Relaxed structures from a DFT study of acetone adsorbed on α-quartz SiO2(0001) with 9.7 geminal silanols per nm²

They can include metastable forms and reference structures, such as a clean host or a free molecule. Learned potentials proposed many of the starting structures, and made any amorphous part.

A slab (C3H34O85Si35), relaxed in r2SCAN+rVV10 with the first 56 atoms held:
157
Lattice="12.8783 0 0 -6.4392 11.153 0 0 0 30" pbc="T T F"
O 4.898 0.035 5
H 0.004 0.703 5.009
O 0.299 1.628 5
H 8.283 2.296 5.009
O 8.578 3.221 5
H 3.683 3.89 5.009
O 3.978 4.815 5
H -0.916 5.483 5.009
O -0.621 6.408 5
H 7.363 7.076 5.009
O 7.658 8.001 5
H 2.764 8.669 5.009
O 3.058 9.595 5
H -1.836 10.263 5.009
H 6.634 0.006 5.192
H 2.035 1.599 5.192
H 10.314 3.192 5.192
H 5.714 4.786 5.192
H 1.115 6.379 5.192
H -3.485 7.972 5.192
H 4.794 9.565 5.192
O 7.541 0.274 5.441
O 2.942 1.867 5.441
O -1.658 3.46 5.441
O 6.621 5.053 5.441
O 2.022 6.647 5.441
O -2.578 8.24 5.441
O 5.701 9.833 5.441
Si 4.106 0.968 6.098
Si -0.493 2.562 6.098
Si 7.786 4.155 6.098
Si 3.187 5.748 6.098
Si -1.413 7.341 6.098
Si 6.866 8.935 6.098
Si 2.267 10.528 6.098
O 9.677 0.513 6.697
O 5.077 2.107 6.697
O 0.478 3.7 6.697
O 8.757 5.293 6.697
O 4.157 6.887 6.697
O -0.442 8.48 6.697
O -5.042 10.073 6.697
O -0.869 1.538 7.291
O 7.41 3.131 7.291
O 2.81 4.724 7.291
O -1.789 6.317 7.291
O 6.49 7.911 7.291
O 1.891 9.504 7.291
O -2.709 11.097 7.291
Si 10.744 0.739 7.89
Si 6.144 2.333 7.89
Si 1.545 3.926 7.89
Si -3.054 5.519 7.89
Si 5.224 7.113 7.89
Si 0.625 8.706 7.89
Si -3.974 10.299 7.89
O 6.612 0.913 8.486
O 2.026 2.512 8.493
O 10.322 4.096 8.459
O 5.684 5.691 8.492
O 1.101 7.295 8.505
O -3.509 8.875 8.482
O 4.78 10.473 8.485
O 10.049 1.568 9.085
O 5.465 3.165 9.098
O 0.861 4.765 9.089
O 9.148 6.346 9.099
O 4.545 7.947 9.095
O -0.063 9.55 9.091
O -4.637 11.14 9.101
Si 1.76 1.481 9.71
Si 10.011 3.069 9.664
Si 5.408 4.658 9.704
Si 0.825 6.252 9.709
Si -3.776 7.843 9.696
Si 4.506 9.441 9.696
Si -0.095 11.043 9.706
O 8.544 3.315 10.283
O 4.914 0.127 10.418
O 0.297 1.689 10.369
O 3.952 4.846 10.377
O -0.633 6.462 10.375
O 7.644 8.038 10.364
O 3.054 9.643 10.373
O 7.5 0.124 10.812
O 2.893 1.726 10.84
O -1.755 3.281 10.813
O 6.54 4.9 10.835
O 1.959 6.468 10.843
O -2.635 8.089 10.815
O 5.648 9.675 10.815
Si 7.868 4.218 11.438
Si 4.191 1.058 11.533
Si -0.439 2.624 11.463
Si 3.244 5.758 11.512
Si -1.34 7.404 11.483
Si 6.941 8.979 11.476
Si 2.351 10.588 11.48
O 0.586 3.766 11.948
O 8.932 5.319 11.947
O 9.865 0.525 11.984
O 4.321 6.838 12.034
O -0.265 8.493 11.991
O -4.856 10.062 11.977
O 5.237 2.152 12.089
O 7.494 3.328 12.725
O 3.71 0.203 12.818
O -0.858 1.79 12.786
O 2.778 4.908 12.807
O -1.801 6.579 12.795
O 6.48 8.152 12.785
O 1.9 9.76 12.793
Si 10.776 0.88 13.275
Si 6.252 2.478 13.319
Si 1.47 4.074 13.272
Si -3.058 5.669 13.257
Si 5.25 7.234 13.299
Si 0.651 8.854 13.28
Si -3.965 10.428 13.283
O 6.974 1.188 13.982
O -2.32 4.418 13.973
O 6.018 6.022 14.041
O 1.391 7.61 14.001
O -3.219 9.186 14.002
O 5.08 10.778 13.981
H 1.668 1.875 14.07
O 1.997 2.795 14.076
H 0.976 6.732 14.148
H 6.544 0.33 14.172
H 10.155 3.546 14.153
H -0.38 4.871 14.236
O 0.576 5.062 14.237
H 5.688 5.11 14.216
H -3.627 8.313 14.173
H 4.67 9.908 14.163
H -5.891 11.066 14.233
O 1.498 0.135 14.28
H 8.902 1.559 14.288
O 9.855 1.764 14.298
H 7.932 6.365 14.253
O 8.889 6.556 14.265
H 3.368 7.965 14.268
O 4.325 8.145 14.3
H -1.227 9.57 14.279
O -0.271 9.752 14.291
O 5.528 3.438 14.407
H 4.994 3.004 15.134
H 3.642 4.697 15.922
O 4.124 2.196 16.196
H 1.945 4.521 16.452
H 1.148 2.042 16.691
C 3.136 2.746 16.661
C 2.978 4.236 16.65
C 2.048 1.948 17.305
H 2.328 0.9 17.377
H 3.236 4.612 17.645
H 1.803 2.356 18.288

A slab (C3H34O85Si35), relaxed in r2SCAN+rVV10 with the first 56 atoms held:
157
Lattice="12.8783 0 0 -6.4392 11.153 0 0 0 30" pbc="T T F"
O 4.898 0.035 5
H 0.004 0.703 5.009
O 0.299 1.628 5
H 8.283 2.296 5.009
O 8.578 3.221 5
H 3.683 3.89 5.009
O 3.978 4.815 5
H -0.916 5.483 5.009
O -0.621 6.408 5
H 7.363 7.076 5.009
O 7.658 8.001 5
H 2.764 8.669 5.009
O 3.058 9.595 5
H -1.836 10.263 5.009
H 6.634 0.006 5.192
H 2.035 1.599 5.192
H 10.314 3.192 5.192
H 5.714 4.786 5.192
H 1.115 6.379 5.192
H -3.485 7.972 5.192
H 4.794 9.565 5.192
O 7.541 0.274 5.441
O 2.942 1.867 5.441
O -1.658 3.46 5.441
O 6.621 5.053 5.441
O 2.022 6.647 5.441
O -2.578 8.24 5.441
O 5.701 9.833 5.441
Si 4.106 0.968 6.098
Si -0.493 2.562 6.098
Si 7.786 4.155 6.098
Si 3.187 5.748 6.098
Si -1.413 7.341 6.098
Si 6.866 8.935 6.098
Si 2.267 10.528 6.098
O 9.677 0.513 6.697
O 5.077 2.107 6.697
O 0.478 3.7 6.697
O 8.757 5.293 6.697
O 4.157 6.887 6.697
O -0.442 8.48 6.697
O -5.042 10.073 6.697
O -0.869 1.538 7.291
O 7.41 3.131 7.291
O 2.81 4.724 7.291
O -1.789 6.317 7.291
O 6.49 7.911 7.291
O 1.891 9.504 7.291
O -2.709 11.097 7.291
Si 10.744 0.739 7.89
Si 6.144 2.333 7.89
Si 1.545 3.926 7.89
Si -3.054 5.519 7.89
Si 5.224 7.113 7.89
Si 0.625 8.706 7.89
Si -3.974 10.299 7.89
O 6.612 0.913 8.485
O 2.026 2.512 8.493
O 10.323 4.096 8.458
O 5.684 5.691 8.492
O 1.101 7.295 8.505
O -3.509 8.874 8.482
O 4.779 10.473 8.485
O 10.05 1.568 9.085
O 5.465 3.165 9.098
O 0.861 4.765 9.089
O 9.148 6.346 9.099
O 4.545 7.947 9.095
O -0.063 9.55 9.091
O -4.637 11.14 9.101
Si 1.761 1.481 9.71
Si 10.012 3.069 9.664
Si 5.408 4.657 9.704
Si 0.825 6.252 9.71
Si -3.776 7.843 9.697
Si 4.506 9.44 9.696
Si -0.095 11.043 9.706
O 8.546 3.316 10.282
O 4.914 0.128 10.418
O 0.298 1.688 10.369
O 3.952 4.846 10.378
O -0.633 6.461 10.376
O 7.644 8.038 10.365
O 3.054 9.643 10.373
O 7.501 0.125 10.812
O 2.894 1.726 10.84
O -1.753 3.281 10.813
O 6.54 4.9 10.835
O 1.959 6.468 10.843
O -2.634 8.089 10.814
O 5.649 9.676 10.815
Si 7.869 4.218 11.438
Si 4.191 1.059 11.533
Si -0.438 2.623 11.464
Si 3.244 5.758 11.512
Si -1.339 7.404 11.484
Si 6.941 8.98 11.476
Si 2.351 10.589 11.481
O 0.588 3.764 11.95
O 8.932 5.32 11.947
O 9.865 0.526 11.984
O 4.322 6.838 12.034
O -0.265 8.493 11.992
O -4.856 10.063 11.977
O 5.237 2.152 12.09
O 7.496 3.327 12.724
O 3.71 0.204 12.819
O -0.858 1.79 12.786
O 2.779 4.908 12.807
O -1.802 6.58 12.796
O 6.48 8.153 12.785
O 1.899 9.761 12.793
Si 10.776 0.88 13.276
Si 6.253 2.479 13.32
Si 1.47 4.075 13.273
Si -3.058 5.67 13.257
Si 5.251 7.234 13.3
Si 0.651 8.855 13.28
Si -3.965 10.429 13.283
O 6.973 1.189 13.985
O -2.32 4.418 13.973
O 6.02 6.023 14.04
O 1.391 7.612 14.002
O -3.219 9.186 14.002
O 5.08 10.777 13.981
H 1.67 1.878 14.075
O 1.996 2.798 14.083
H 0.976 6.733 14.147
H 6.543 0.331 14.173
H 10.155 3.546 14.153
H -0.38 4.873 14.236
O 0.575 5.065 14.235
H 5.691 5.109 14.213
H -3.627 8.314 14.174
H 4.67 9.908 14.163
H -5.889 11.067 14.235
O 1.499 0.136 14.281
H 8.903 1.559 14.289
O 9.856 1.764 14.299
H 7.931 6.365 14.252
O 8.888 6.556 14.265
H 3.368 7.964 14.268
O 4.325 8.144 14.301
H -1.228 9.57 14.279
O -0.272 9.753 14.291
O 5.53 3.441 14.406
H 5 3.013 15.139
H 3.649 4.726 15.893
O 4.128 2.229 16.216
H 1.956 4.567 16.44
C 2.989 4.28 16.635
H 1.148 2.105 16.72
C 3.142 2.789 16.672
C 2.051 2.007 17.329
H 2.321 0.959 17.41
H 3.259 4.674 17.62
H 1.816 2.427 18.31

A slab (C3H34O85Si35), relaxed in r2SCAN+rVV10 with the first 56 atoms held:
157
Lattice="12.8783 0 0 -6.4392 11.153 0 0 0 30" pbc="T T F"
O 4.898 0.035 5
H 0.004 0.703 5.009
O 0.299 1.628 5
H 8.283 2.296 5.009
O 8.578 3.221 5
H 3.683 3.89 5.009
O 3.978 4.815 5
H -0.916 5.483 5.009
O -0.621 6.408 5
H 7.363 7.076 5.009
O 7.658 8.001 5
H 2.764 8.669 5.009
O 3.058 9.595 5
H -1.836 10.263 5.009
H 6.634 0.006 5.192
H 2.035 1.599 5.192
H 10.314 3.192 5.192
H 5.714 4.786 5.192
H 1.115 6.379 5.192
H -3.485 7.972 5.192
H 4.794 9.565 5.192
O 7.541 0.274 5.441
O 2.942 1.867 5.441
O -1.658 3.46 5.441
O 6.621 5.053 5.441
O 2.022 6.647 5.441
O -2.578 8.24 5.441
O 5.701 9.833 5.441
Si 4.106 0.968 6.098
Si -0.493 2.562 6.098
Si 7.786 4.155 6.098
Si 3.187 5.748 6.098
Si -1.413 7.341 6.098
Si 6.866 8.935 6.098
Si 2.267 10.528 6.098
O 9.677 0.513 6.697
O 5.077 2.107 6.697
O 0.478 3.7 6.697
O 8.757 5.293 6.697
O 4.157 6.887 6.697
O -0.442 8.48 6.697
O -5.042 10.073 6.697
O -0.869 1.538 7.291
O 7.41 3.131 7.291
O 2.81 4.724 7.291
O -1.789 6.317 7.291
O 6.49 7.911 7.291
O 1.891 9.504 7.291
O -2.709 11.097 7.291
Si 10.744 0.739 7.89
Si 6.144 2.333 7.89
Si 1.545 3.926 7.89
Si -3.054 5.519 7.89
Si 5.224 7.113 7.89
Si 0.625 8.706 7.89
Si -3.974 10.299 7.89
O 6.617 0.913 8.486
O 2.012 2.503 8.483
O 10.295 4.1 8.488
O 5.695 5.694 8.488
O 1.101 7.285 8.482
O -3.488 8.88 8.476
O 4.779 10.476 8.492
O 10.058 1.578 9.093
O 5.466 3.169 9.095
O 0.86 4.758 9.092
O 9.147 6.355 9.095
O 4.55 7.95 9.096
O -0.054 9.539 9.095
O -4.653 11.129 9.098
Si 1.742 1.472 9.697
Si 10.023 3.071 9.704
Si 5.423 4.662 9.702
Si 0.816 6.253 9.691
Si -3.77 7.852 9.691
Si 4.511 9.443 9.705
Si -0.096 11.033 9.697
O 7.651 8.075 10.345
O 4.886 0.083 10.364
O 0.29 1.673 10.375
O 8.581 3.297 10.396
O 3.966 4.87 10.371
O -0.642 6.467 10.351
O 3.054 9.648 10.375
O 7.483 0.113 10.82
O 2.886 1.714 10.813
O -1.709 3.3 10.821
O 6.559 4.9 10.828
O 1.946 6.479 10.823
O -2.639 8.086 10.823
O 5.65 9.683 10.829
Si 4.183 1.027 11.473
Si -0.416 2.612 11.487
Si 7.858 4.23 11.506
Si 3.251 5.804 11.481
Si -1.337 7.398 11.475
Si 6.946 8.98 11.483
Si 2.343 10.584 11.484
O 9.85 0.526 11.992
O 5.261 2.117 11.971
O 0.656 3.704 11.992
O 8.901 5.338 12.036
O 4.299 6.913 11.988
O -0.262 8.49 11.977
O -4.864 10.058 12.029
O 3.734 0.206 12.789
O -0.865 1.783 12.8
O 7.403 3.384 12.808
O 2.814 4.968 12.796
O -1.767 6.554 12.782
O 6.493 8.098 12.751
O 1.894 9.754 12.797
Si 10.763 0.878 13.284
Si 6.158 2.465 13.276
Si 1.565 4.066 13.284
Si -3.021 5.674 13.304
Si 5.234 7.24 13.276
Si 0.64 8.849 13.275
Si -3.935 10.44 13.302
O 6.904 1.216 13.985
O 2.301 2.82 14.007
O -2.274 4.403 13.978
O 5.902 5.967 14.004
O 1.381 7.601 13.994
O -3.142 9.219 14.007
O 5.049 10.781 14.012
H 5.491 5.09 14.133
H 4.659 9.889 14.131
H 6.495 0.345 14.165
H 1.899 1.941 14.17
H 10.187 3.542 14.174
H 0.975 6.729 14.17
H 3.359 7.988 14.229
O 1.587 0.208 14.3
H 8.885 1.589 14.271
O 9.84 1.776 14.297
H 4.257 3.134 14.258
O 5.211 3.334 14.289
H -0.317 4.775 14.265
O 0.638 4.966 14.29
O 4.316 8.17 14.275
H -3.577 8.396 14.304
H -1.245 9.554 14.262
O -0.287 9.744 14.282
H -5.791 11.106 14.332
H 8.057 6.513 14.416
O 9.023 6.577 14.372
O 7.157 8.515 15.5
C 6.484 8.668 16.502
H 5.862 6.621 16.563
H 5.323 10.414 16.779
H -5.81 10.71 16.782
C 6.29 10.027 17.115
C 5.796 7.517 17.175
H 4.751 7.764 17.375
H 6.27 7.34 18.146
H 6.256 9.976 18.204

A slab (C3H34O85Si35), relaxed in r2SCAN+rVV10 with the first 56 atoms held:
157
Lattice="12.8783 0 0 -6.4392 11.153 0 0 0 30" pbc="T T F"
O 4.898 0.035 5
H 0.004 0.703 5.009
O 0.299 1.628 5
H 8.283 2.296 5.009
O 8.578 3.221 5
H 3.683 3.89 5.009
O 3.978 4.815 5
H -0.916 5.483 5.009
O -0.621 6.408 5
H 7.363 7.076 5.009
O 7.658 8.001 5
H 2.764 8.669 5.009
O 3.058 9.595 5
H -1.836 10.263 5.009
H 6.634 0.006 5.192
H 2.035 1.599 5.192
H 10.314 3.192 5.192
H 5.714 4.786 5.192
H 1.115 6.379 5.192
H -3.485 7.972 5.192
H 4.794 9.565 5.192
O 7.541 0.274 5.441
O 2.942 1.867 5.441
O -1.658 3.46 5.441
O 6.621 5.053 5.441
O 2.022 6.647 5.441
O -2.578 8.24 5.441
O 5.701 9.833 5.441
Si 4.106 0.968 6.098
Si -0.493 2.562 6.098
Si 7.786 4.155 6.098
Si 3.187 5.748 6.098
Si -1.413 7.341 6.098
Si 6.866 8.935 6.098
Si 2.267 10.528 6.098
O 9.677 0.513 6.697
O 5.077 2.107 6.697
O 0.478 3.7 6.697
O 8.757 5.293 6.697
O 4.157 6.887 6.697
O -0.442 8.48 6.697
O -5.042 10.073 6.697
O -0.869 1.538 7.291
O 7.41 3.131 7.291
O 2.81 4.724 7.291
O -1.789 6.317 7.291
O 6.49 7.911 7.291
O 1.891 9.504 7.291
O -2.709 11.097 7.291
Si 10.744 0.739 7.89
Si 6.144 2.333 7.89
Si 1.545 3.926 7.89
Si -3.054 5.519 7.89
Si 5.224 7.113 7.89
Si 0.625 8.706 7.89
Si -3.974 10.299 7.89
O 6.615 0.914 8.485
O 2.026 2.511 8.489
O 10.312 4.097 8.47
O 5.691 5.691 8.485
O 1.098 7.291 8.496
O -3.506 8.877 8.485
O 4.779 10.474 8.489
O 10.053 1.57 9.087
O 5.466 3.165 9.098
O 0.86 4.763 9.09
O 9.148 6.349 9.098
O 4.543 7.945 9.094
O -0.059 9.548 9.093
O -4.641 11.14 9.1
Si 1.761 1.482 9.707
Si 10.013 3.067 9.676
Si 5.413 4.66 9.698
Si 0.823 6.253 9.704
Si -3.775 7.845 9.698
Si 4.501 9.438 9.697
Si -0.092 11.041 9.705
O 8.55 3.299 10.315
O 4.911 0.119 10.406
O 0.303 1.694 10.374
O 3.957 4.858 10.367
O -0.632 6.466 10.374
O 7.645 8.042 10.365
O 3.048 9.641 10.37
O 7.5 0.124 10.814
O 2.899 1.725 10.831
O -1.744 3.285 10.818
O 6.548 4.904 10.825
O 1.96 6.477 10.832
O -2.637 8.086 10.822
O 5.64 9.667 10.822
Si 4.192 1.05 11.522
Si -0.428 2.631 11.471
Si 7.865 4.222 11.45
Si 3.25 5.776 11.497
Si -1.338 7.403 11.487
Si 6.936 8.976 11.479
Si 2.349 10.585 11.483
O 9.871 0.516 11.983
O 0.597 3.769 11.963
O 8.935 5.32 11.953
O 4.324 6.864 12.01
O -0.269 8.496 11.999
O -4.872 10.069 11.983
O 5.247 2.138 12.072
O 3.712 0.187 12.801
O -0.851 1.79 12.79
O 7.466 3.364 12.754
O 2.797 4.931 12.796
O -1.793 6.571 12.797
O 6.489 8.14 12.789
O 1.901 9.754 12.794
Si 10.782 0.878 13.273
Si 6.244 2.466 13.314
Si 1.513 4.069 13.271
Si -3.047 5.661 13.26
Si 5.244 7.234 13.29
Si 0.656 8.845 13.286
Si -3.962 10.421 13.277
O 7.008 1.179 13.94
O 2.118 2.776 14.001
O -2.318 4.408 13.978
O 5.995 6.002 14.019
O 1.408 7.598 13.989
O -3.218 9.175 13.994
O 5.089 10.778 13.984
H 1.708 1.9 14.098
H 6.553 0.361 14.218
H 10.155 3.536 14.155
H 5.614 5.124 14.233
H 1 6.722 14.161
H -3.622 8.296 14.151
H 4.678 9.908 14.159
H -5.879 11.066 14.237
O 1.515 0.11 14.307
H 8.9 1.554 14.269
O 9.855 1.759 14.293
H -0.333 4.833 14.272
O 0.621 5.021 14.27
H 7.945 6.357 14.255
O 8.9 6.554 14.269
H 3.368 7.962 14.269
O 4.325 8.147 14.293
H -1.224 9.574 14.261
O -0.264 9.721 14.319
O 5.465 3.373 14.418
H 4.857 2.85 14.983
O 4.386 1.307 15.762
C 3.539 0.971 16.573
H 2.581 2.887 16.59
H -3.863 10.243 16.655
H -2.091 10.151 16.764
H 1.527 1.516 17.024
C 2.53 1.937 17.115
C -2.969 10.713 17.074
H 2.715 2.085 18.183
H -3.077 10.693 18.16

A slab (C3H34O85Si35), relaxed in r2SCAN+rVV10 with the first 56 atoms held:
157
Lattice="12.8783 0 0 -6.4392 11.153 0 0 0 30" pbc="T T F"
O 4.898 0.035 5
H 0.004 0.703 5.009
O 0.299 1.628 5
H 8.283 2.296 5.009
O 8.578 3.221 5
H 3.683 3.89 5.009
O 3.978 4.815 5
H -0.916 5.483 5.009
O -0.621 6.408 5
H 7.363 7.076 5.009
O 7.658 8.001 5
H 2.764 8.669 5.009
O 3.058 9.595 5
H -1.836 10.263 5.009
H 6.634 0.006 5.192
H 2.035 1.599 5.192
H 10.314 3.192 5.192
H 5.714 4.786 5.192
H 1.115 6.379 5.192
H -3.485 7.972 5.192
H 4.794 9.565 5.192
O 7.541 0.274 5.441
O 2.942 1.867 5.441
O -1.658 3.46 5.441
O 6.621 5.053 5.441
O 2.022 6.647 5.441
O -2.578 8.24 5.441
O 5.701 9.833 5.441
Si 4.106 0.968 6.098
Si -0.493 2.562 6.098
Si 7.786 4.155 6.098
Si 3.187 5.748 6.098
Si -1.413 7.341 6.098
Si 6.866 8.935 6.098
Si 2.267 10.528 6.098
O 9.677 0.513 6.697
O 5.077 2.107 6.697
O 0.478 3.7 6.697
O 8.757 5.293 6.697
O 4.157 6.887 6.697
O -0.442 8.48 6.697
O -5.042 10.073 6.697
O -0.869 1.538 7.291
O 7.41 3.131 7.291
O 2.81 4.724 7.291
O -1.789 6.317 7.291
O 6.49 7.911 7.291
O 1.891 9.504 7.291
O -2.709 11.097 7.291
Si 10.744 0.739 7.89
Si 6.144 2.333 7.89
Si 1.545 3.926 7.89
Si -3.054 5.519 7.89
Si 5.224 7.113 7.89
Si 0.625 8.706 7.89
Si -3.974 10.299 7.89
O 6.648 0.91 8.455
O 2.008 2.504 8.491
O 10.304 4.113 8.513
O 5.689 5.689 8.484
O 1.095 7.284 8.478
O -3.502 8.881 8.486
O 4.788 10.48 8.495
O 10.059 1.58 9.087
O 5.467 3.158 9.099
O 0.864 4.756 9.095
O 9.132 6.37 9.089
O 4.563 7.956 9.101
O -0.073 9.532 9.083
O -4.652 11.13 9.1
Si 1.727 1.471 9.702
Si 10.021 3.064 9.712
Si 5.417 4.655 9.696
Si 0.82 6.252 9.689
Si -3.769 7.862 9.71
Si 4.519 9.449 9.711
Si -0.116 11.035 9.655
O 4.851 0.136 10.255
O 0.267 1.661 10.366
O 8.56 3.276 10.37
O 3.953 4.846 10.353
O -0.632 6.447 10.366
O 7.693 8.131 10.439
O 3.051 9.658 10.361
O 7.424 0.083 10.818
O 2.85 1.711 10.842
O 6.554 4.895 10.82
O 1.963 6.494 10.804
O -2.61 8.09 10.814
O 5.648 9.697 10.846
O -1.728 3.27 10.855
Si 4.182 1.02 11.428
Si -0.439 2.557 11.513
Si 7.851 4.208 11.485
Si 3.254 5.795 11.462
Si -1.328 7.388 11.482
Si 2.306 10.583 11.458
Si 6.937 9.032 11.558
O 9.757 0.587 11.94
O 5.247 2.111 11.952
O 8.922 5.298 11.997
O 4.339 6.873 11.958
O -0.247 8.471 11.987
O 0.639 3.628 12.05
O -4.944 10.145 12.178
O 3.815 0.098 12.694
O -0.898 1.68 12.796
O 7.398 3.368 12.789
O 2.79 4.976 12.773
O -1.78 6.549 12.787
O 6.454 8.142 12.812
O 1.906 9.741 12.782
Si 10.663 0.86 13.252
Si 6.144 2.459 13.258
Si 1.581 4.043 13.3
Si -3.029 5.647 13.28
Si 5.221 7.214 13.278
Si 0.665 8.827 13.276
Si -3.847 10.418 13.344
O -3.114 9.108 13.947
O 6.884 1.206 13.969
O 2.391 2.848 14.025
O -2.285 4.395 13.986
O 5.972 5.964 13.977
O 1.408 7.57 13.979
H 4.313 9.813 14.046
O 4.774 10.674 13.967
H 6.477 0.338 14.158
H 2.091 1.929 14.213
H 4.252 3.166 14.24
H 10.176 3.527 14.165
H 5.563 5.097 14.17
H 0.992 6.706 14.174
H -3.57 8.27 14.172
H 8.845 1.628 14.291
O 9.8 1.816 14.264
O 5.214 3.341 14.271
H -0.301 4.749 14.288
O 0.655 4.934 14.316
H 7.983 6.374 14.299
O 8.941 6.544 14.304
H 3.296 7.816 14.258
O 4.241 8.059 14.28
H -1.211 9.493 14.275
O -0.259 9.706 14.3
O 2.009 0.278 14.494
H 6.242 10.122 14.895
H -0.214 1.28 15.393
O 7.035 9.831 15.384
C -5.106 10.965 15.711
C 0.471 0.969 16.181
H -3.491 9.715 16.378
H 1.092 1.821 16.459
C -4.06 10.573 16.733
H 3.057 0.254 16.913
H -0.109 0.658 17.05
H -4.552 10.304 17.667
